Relaxed structures from a DFT study of an O vacancy near the interface of amorphous Al2O3 on β-Ga2O3(-201)

They can include metastable forms and reference structures, such as a clean host or a free molecule. Learned potentials proposed many of the starting structures, and made any amorphous part.

A periodic cell (Al96Ga120O323, charge +1, net moment 1 μB), relaxed in HSE06:
539
Lattice="10.9108 10.5813 0 -10.2616 10.5813 0 0 0 25.3893" pbc="T T T"
Al 0.493 9.922 0.034
Al 0.828 20.529 0.024
Ga -4.605 8.672 0.127
Ga 5.998 8.691 0.125
Ga 3.713 6.647 0.244
Ga 4.01 17.233 0.229
Ga -0.682 2.266 0.346
Ga -0.364 12.815 0.337
Ga -2.412 10.713 0.414
Ga 8.185 10.736 0.419
Ga 1.729 4.219 0.464
Ga 2.028 14.802 0.452
O 3.408 4.848 0.846
O -5.132 6.937 0.78
O 5.484 6.939 0.783
O 3.712 15.43 0.824
O -2.938 9.05 1.004
O 7.635 9.089 1.031
O 1.01 2.662 1.094
O 0.441 5.495 1.099
O -5.796 9.952 1.102
O 4.793 9.957 1.112
O 1.326 13.229 1.065
O 0.739 16.08 1.062
O -1.841 16.703 1.148
O -2.167 6.118 1.176
O -0.643 11.035 1.158
O 9.949 11.054 1.17
O -6.351 12.48 1.25
O 4.231 12.493 1.243
O -4.042 14.592 1.177
O 6.55 14.602 1.169
O 2.642 7.684 1.306
O -0.072 8.483 1.325
O -8.712 10.425 1.321
O 1.87 10.421 1.321
O -3.571 12.011 1.262
O 6.999 12.022 1.262
O 2.95 18.272 1.294
O 0.248 19.075 1.315
O -1.752 3.388 1.423
O -1.455 13.954 1.365
Ga -4.123 5.878 2.02
Ga -3.787 16.461 2.02
Ga -5.894 14.336 2.098
Ga 4.678 14.338 2.088
Ga -1.874 8.014 2.192
Ga -7.356 9.274 2.167
Ga 3.24 9.275 2.169
Ga -8.167 12.176 2.238
Ga 2.416 12.175 2.233
Ga -1.55 18.611 2.18
Ga 1.064 7.182 2.258
Ga 1.376 17.776 2.254
Ga -5.181 11.374 2.425
Ga 5.41 11.372 2.421
Ga -1.199 4.941 2.51
Ga -2.974 13.477 2.485
Ga 7.61 13.479 2.486
Ga -0.868 15.527 2.454
Ga 0.274 10.102 2.627
Ga 0.595 20.691 2.623
O 4.961 5.31 3.136
O -3.46 7.362 3.14
O 7.141 7.362 3.145
O 3.086 13.795 3.15
O 5.267 15.893 3.122
O 2.782 3.205 3.168
O -0.681 6.712 3.271
O -6.931 10.96 3.302
O 3.652 10.967 3.3
O -4.738 13.098 3.34
O 5.839 13.104 3.337
O -0.356 17.296 3.256
O -2.913 4.633 3.372
O 2.092 6.026 3.442
O -6.287 8.183 3.417
O 4.308 8.184 3.424
O 1.499 8.83 3.416
O -1.32 9.453 3.443
O -2.571 15.213 3.353
O 2.406 16.61 3.428
O 1.82 19.414 3.414
O 0.64 1.071 3.489
O 9.271 9.453 3.451
O -4.115 10.248 3.5
O 6.471 10.253 3.514
O 0.956 11.657 3.477
O 0.266 14.503 3.548
O -0.05 3.921 3.585
O -1.919 12.345 3.595
O 8.664 12.344 3.605
Ga 3.803 6.494 3.96
Ga -4.59 8.532 4.01
Ga 6.007 8.532 4.014
Ga 4.115 17.076 3.957
Ga 1.675 4.352 4.071
Ga -0.24 12.845 4.149
Ga 1.985 14.939 4.065
Ga -0.564 2.256 4.156
Ga -2.457 10.684 4.151
Ga 8.132 10.681 4.161
Ga -0.829 6.881 5.14
Ga -0.504 17.464 5.128
Ga -3.027 4.764 5.219
Ga -7.067 11.098 5.158
Ga 3.52 11.101 5.157
Ga -4.878 13.226 5.197
Ga 5.703 13.226 5.196
Ga -2.693 15.349 5.202
Ga 1.383 8.956 5.252
Ga 1.704 19.536 5.253
O -1.321 5.206 5.727
O 0.851 7.281 5.741
O 3.069 9.432 5.75
O -5.367 11.539 5.713
O 5.22 11.538 5.714
O -3.183 13.666 5.746
O -0.991 15.789 5.721
O 1.174 17.861 5.74
O -7.521 9.431 5.75
O 7.398 13.659 5.751
O 1.505 4.481 5.936
O 3.679 6.599 5.867
O -1.979 8.054 5.949
O -4.725 8.707 5.891
O 5.872 8.699 5.899
O 4.547 14.419 5.944
O 1.817 15.069 5.929
O 3.99 17.186 5.863
O -0.71 2.382 6.003
O -4.18 5.957 5.95
O 0.207 10.169 5.983
O -2.579 10.843 5.99
O 8.015 10.832 6.001
O -8.193 12.286 5.981
O 2.388 12.296 5.965
O -0.39 12.977 5.994
O -6.027 14.412 5.958
O -3.838 16.533 5.962
O -1.645 18.629 5.963
O 0.535 20.74 6.003
Ga 4.859 5.379 6.945
Ga 1.903 6.229 6.946
Ga -3.545 7.493 6.948
Ga 4.103 8.347 6.935
Ga -6.494 8.351 6.939
Ga 5.168 15.964 6.939
Ga 0.502 1.131 6.995
Ga 2.681 3.247 6.976
Ga -0.299 4.138 6.984
Ga 7.058 7.487 6.965
Ga -1.363 9.598 6.973
Ga 9.232 9.585 6.998
Ga -4.337 10.486 6.969
Ga 6.255 10.48 6.972
Ga 0.823 11.725 6.979
Ga -2.161 12.616 7.011
Ga 8.426 12.604 7.016
Ga 2.998 13.837 6.97
Ga 0.023 14.731 6.987
Ga 2.217 16.816 6.957
O 2.521 7.782 7.941
O 0.914 2.902 7.995
O -1.869 3.579 7.998
O 3.103 5.023 7.983
O 0.342 5.666 7.988
O -5.323 7.129 7.972
O 5.274 7.121 7.98
O -3.141 9.237 7.981
O 7.452 9.227 7.999
O -5.878 9.896 7.972
O 4.708 9.893 7.966
O -0.959 11.37 7.996
O 9.631 11.358 8.013
O -3.726 12.035 8.001
O 6.859 12.029 7.997
O 1.232 13.492 7.992
O -1.54 14.162 8.012
O 3.417 15.611 7.986
O 0.664 16.248 8.006
O 2.842 18.366 7.955
O -2.519 6.427 8.203
O -0.327 8.534 8.201
O -8.725 10.645 8.234
O 1.86 10.655 8.205
O -6.546 12.774 8.227
O 4.039 12.776 8.204
O -4.375 14.905 8.233
O 6.202 14.902 8.207
O -2.18 17.007 8.236
O 0.003 19.104 8.241
Ga -0.825 6.858 8.748
Ga 1.373 8.97 8.736
Ga 3.558 11.09 8.745
Ga -3.026 4.765 8.787
Ga -7.026 11.085 8.767
Ga -4.865 13.231 8.799
Ga 5.718 13.228 8.785
Ga -2.69 15.346 8.816
Ga -0.488 17.431 8.81
Ga 1.702 19.541 8.784
Ga 0.769 3.035 9.849
Ga 2.969 5.144 9.839
Ga 5.163 7.245 9.843
Ga -5.443 7.254 9.835
Ga -3.267 9.373 9.838
Ga -1.091 11.507 9.848
Ga 1.091 13.638 9.849
Ga 7.332 9.358 9.861
Ga 9.499 11.483 9.867
Ga 3.28 15.739 9.855
O 0.284 1.356 10.411
O 2.465 3.475 10.415
O -3.756 7.697 10.408
O 6.845 7.681 10.437
O -1.579 9.824 10.394
O 9.018 9.803 10.431
O 0.603 11.953 10.393
O 2.791 14.059 10.398
O 4.97 16.173 10.43
O 4.647 5.587 10.452
O -0.423 4.229 10.581
O -0.948 7.007 10.615
O -6.599 8.433 10.629
O 3.996 8.435 10.606
O 1.237 9.101 10.593
O -4.425 10.571 10.614
O 6.168 10.569 10.607
O -7.15 11.212 10.631
O 3.43 11.219 10.605
O -2.25 12.697 10.639
O 8.325 12.682 10.621
O 5.594 13.354 10.649
O -0.067 14.826 10.645
O 1.57 19.668 10.646
O -3.155 4.899 10.653
O 1.817 6.325 10.656
O -4.993 13.362 10.672
O -2.81 15.476 10.69
O 2.135 16.92 10.684
O -0.61 17.57 10.683
Ga -1.971 3.654 11.621
Ga 0.191 5.77 11.595
Ga 2.424 7.896 11.61
Ga -0.534 8.75 11.619
Ga -5.963 9.972 11.628
Ga 4.619 9.993 11.605
Ga -8.928 10.848 11.625
Ga 1.657 10.87 11.597
Ga -3.804 12.103 11.644
Ga 6.771 12.109 11.642
Ga 3.836 12.997 11.649
Ga -2.747 6.646 11.684
Ga -6.752 12.983 11.662
Ga -1.616 14.241 11.661
Ga -4.59 15.112 11.725
Ga 5.99 15.119 11.706
Ga 0.562 16.351 11.703
Ga -2.396 17.214 11.732
Ga 2.763 18.452 11.678
Ga -0.201 19.312 11.687
O -2.085 8.183 12.641
O 2.852 9.615 12.635
O 0.094 10.291 12.592
O -8.308 12.393 12.616
O 2.284 12.392 12.606
O 0.417 20.874 12.625
O 4.069 3.98 12.698
O -1.527 5.436 12.714
O -4.298 6.082 12.702
O 0.662 7.56 12.717
O -7.724 9.609 12.681
O -5.544 11.762 12.719
O 5.025 11.763 12.712
O 7.222 13.892 12.729
O 4.422 14.545 12.656
O -3.98 16.657 12.721
O -1.768 18.757 12.692
O -0.935 2.579 12.802
O 1.174 4.675 12.78
O 5.655 8.926 12.822
O -2.774 11.029 12.838
O 7.807 11.031 12.837
O -0.582 13.167 12.839
O -3.363 13.884 12.753
O -1.18 16.002 12.807
O 0.987 18.13 12.814
O 3.412 6.878 12.934
O -4.927 8.915 12.854
O 1.594 15.264 12.861
O 3.765 17.434 12.978
Ga 0.761 2.986 13.334
Ga 2.824 5.2 13.297
Ga -1.069 11.477 13.326
Ga 9.505 11.481 13.335
Ga 5.115 7.299 13.438
Ga -3.238 9.352 13.423
Ga 7.33 9.365 13.425
Ga 1.129 13.575 13.372
Ga -5.449 7.279 13.497
Ga 3.264 15.731 13.455
Al 2.786 9.726 14.401
Al -1.535 5.535 14.514
Al 0.52 7.721 14.499
Al -7.801 9.71 14.451
Al -5.593 11.775 14.516
Al 4.957 11.802 14.525
Al -3.363 13.934 14.543
Al 7.188 13.968 14.529
Al -1.146 16.067 14.632
Al 0.869 18.234 14.635
O 4.427 10.151 14.915
O -2.051 3.908 15.045
O 0.081 6.07 15.021
O -6.153 10.158 14.963
O -3.977 12.341 15.035
O 6.593 12.349 14.982
O 2.603 5.008 15.127
O 2.127 8.239 15.128
O -8.992 10.8 15.13
O 1.608 10.792 15.121
O -1.735 14.442 15.124
O 0.485 16.568 15.133
O 0.675 2.855 15.151
O -1.2 11.533 15.156
O 9.394 11.562 15.173
O 1.057 13.46 15.183
O -4.612 15.094 15.199
O 5.978 15.118 15.223
O 2.474 18.82 15.208
O -2.615 6.695 15.311
O 5.279 7.41 15.294
O -0.623 8.772 15.34
O -3.341 9.492 15.266
O 7.235 9.498 15.27
O -6.777 12.903 15.276
O 3.181 15.611 15.26
O -5.266 7.387 15.352
O 3.823 12.875 15.403
O -2.312 17.17 15.432
O -0.315 19.332 15.437
Al 3.948 4.003 15.714
Al -4.178 6.07 15.937
Al -3.951 16.684 15.901
Al -8.446 12.27 15.955
Al -0.963 2.7 16.133
Al -0.047 10.346 16.11
Al -2.95 11.225 16.138
Al 7.575 11.283 16.134
Al 2.131 12.245 16.055
Al 4.365 14.472 16.124
Al -5.027 9.068 16.211
Al 5.516 9.106 16.186
Al 10.484 10.363 16.169
Al -0.57 13.281 16.173
Al 1.183 5.359 16.266
Al -2.116 8.287 16.413
Al 8.408 8.348 16.47
Al 1.709 15.773 16.45
Al 2.309 8.363 16.941
O 5.888 10.762 17.044
O 0.448 11.943 17.023
O 8.285 12.882 16.993
Al 2.65 18.937 17.033
O 0.093 1.404 17.098
O -4.607 10.737 17.074
O -2.191 12.738 17.08
O 0.097 4.207 17.153
O -1.811 10.111 17.194
O 8.687 10.244 17.248
O 0.291 14.744 17.161
O 3.679 4.472 17.319
O 1.503 6.8 17.303
O -6.642 9.106 17.296
O 3.915 9.073 17.252
O -3.665 5.277 17.414
O -3.803 8.113 17.38
O 6.731 8.176 17.378
O 1.774 17.408 17.351
O 0.98 9.442 17.478
O -7.664 11.676 17.519
O 3.033 14.86 17.465
O 1.343 20.095 17.454
O 2.819 11.606 17.61
O -3.825 16.08 17.573
O -1.249 7.182 17.699
O 5.443 14.099 17.673
O -1.04 17.756 17.728
Al -6.158 10.8 17.924
Al 4.333 10.762 17.944
Al 7.321 13.998 18.055
Al -9.194 11.063 18.278
Al -2.244 16.569 18.322
Al -2.355 5.944 18.358
Al 1.171 11.013 18.425
Al -5.28 15.256 18.373
Al -2.85 13.522 18.481
O -4.6 13.68 18.633
Al 0.374 7.394 18.696
Al 4.201 14.757 18.743
Al 0.589 17.989 18.673
Al -2.032 10.835 18.841
O -1.756 14.896 18.848
Al -0.283 4.129 18.877
O -2.036 4.249 18.873
Al 8.157 11.127 18.855
Al 0.056 14.753 18.885
Al -3.856 8.265 19.155
Al 6.626 8.331 19.157
O 7.015 12.521 19.161
O -0.471 11.312 19.401
O 0.14 5.752 19.571
O -2.986 12.144 19.576
O 0.486 16.357 19.567
O 2.531 18.559 19.585
O 2.173 7.785 19.657
O -5.557 8.448 19.725
O 4.929 8.396 19.741
O 7.597 9.651 19.741
O 4.742 11.067 19.678
O -5.785 11.176 19.664
O 4.578 16.213 19.658
O 0.495 2.891 19.844
O 4.493 5.611 19.755
O -3.058 6.761 19.76
O -2.726 9.48 19.766
O -2.802 17.409 19.758
O -9.036 10.785 19.939
O 9.534 11.273 19.884
O 0.879 13.529 19.851
O 0.092 19.175 19.908
O -0.193 8.522 19.978
O 1.779 10.639 20.011
O 3.876 13.582 20.021
Al -6.883 7.263 20.111
Al 3.714 7.151 20.176
Al -4.611 12.63 20.223
Al 5.596 12.671 20.276
Al 1.976 3.155 20.81
Al -6.085 9.833 20.808
Al 4.405 9.768 20.817
Al 2.329 13.701 20.828
Al 1.631 19.711 20.802
Al 0.001 1.296 20.909
Al 1.368 9.03 20.851
Al 9.122 9.612 20.88
Al 0.452 11.805 20.912
O 6.189 14.328 20.976
Al -1.427 9.312 21.072
O -4.339 14.261 21.09
Al 0.344 5.839 21.326
Al 5.371 15.896 21.344
Al 0.69 16.412 21.316
Al 5.129 5.279 21.444
Al -2.59 6.386 21.435
Al -2.23 17.088 21.415
O 1.662 4.701 21.733
O -7.595 9.481 21.747
O 2.028 15.262 21.696
O -1.312 5.18 21.849
O -6.448 6.9 21.793
O 2.969 9.366 21.838
O -0.991 15.798 21.812
O 1.591 1.874 21.941
O 4.147 6.838 21.872
O 0.038 10.227 21.859
O -1.548 18.612 21.925
O 0.399 20.823 21.905
O 0.928 7.333 22.047
O -1.874 7.872 22.041
O -4.72 12.017 21.965
O 5.794 12.077 21.974
O 1.948 12.426 21.951
O 1.285 17.912 21.992
O -4.165 6.224 22.112
O -4.971 9.323 22.081
O 5.572 9.343 22.085
O -3.78 16.829 22.148
O -1.058 2.191 22.242
O -0.742 12.744 22.173
O -2.362 10.444 22.308
O 8.197 10.533 22.333
O 4.336 4.375 22.81
Al -5.076 7.655 22.83
Al 5.529 7.671 22.847
Al -4.012 10.616 22.773
Al 6.532 10.658 22.75
Al -4.614 13.66 22.808
Al 5.976 13.734 22.766
O 4.638 14.996 22.76
Al -1.652 3.699 22.926
Al -1.335 14.28 22.885
Al 2.695 4.758 23.193
Al -0.957 11.204 23.204
Al 9.642 11.215 23.216
Al 3.007 15.347 23.193
O -3.352 3.703 23.509
Al -7.443 9.426 23.543
O -3.017 14.249 23.528
Al 3.153 9.402 23.612
Al 1.773 1.733 23.665
Al 2.102 12.302 23.687
Al 1.345 17.964 23.725
Al -1.589 18.886 23.672
Al 1.029 7.352 23.777
Al -1.925 8.208 23.791
O -3.649 7.945 24.011
O 6.966 8.003 23.994
O -7.166 11.125 24.092
O 3.414 11.12 24.112
O 2.096 3.409 24.17
O 2.264 6.136 24.244
O -6.281 8.183 24.183
O 4.331 8.179 24.227
O 2.413 13.989 24.156
O 2.565 16.731 24.219
O -0.354 17.616 24.229
O -0.661 6.987 24.301
O 1.571 8.937 24.295
O 0.596 11.59 24.33
O 1.895 19.542 24.255
O 0.281 1.029 24.355
O -0.794 4.1 24.44
O -1.11 9.682 24.39
O 9.468 9.727 24.404
O -4.942 12.967 24.436
O 5.623 13.017 24.41
O -0.465 14.713 24.383
O -4.332 10.481 24.519
O 6.233 10.518 24.506
O -1.962 12.203 24.649
O 8.617 12.252 24.684
Al 4.855 11.568 25.149
Al -5.737 11.532 25.161
Al -3.391 13.445 25.178
Al 7.172 13.458 25.159
Al -0.96 5.601 25.343
Al -0.649 16.224 25.276
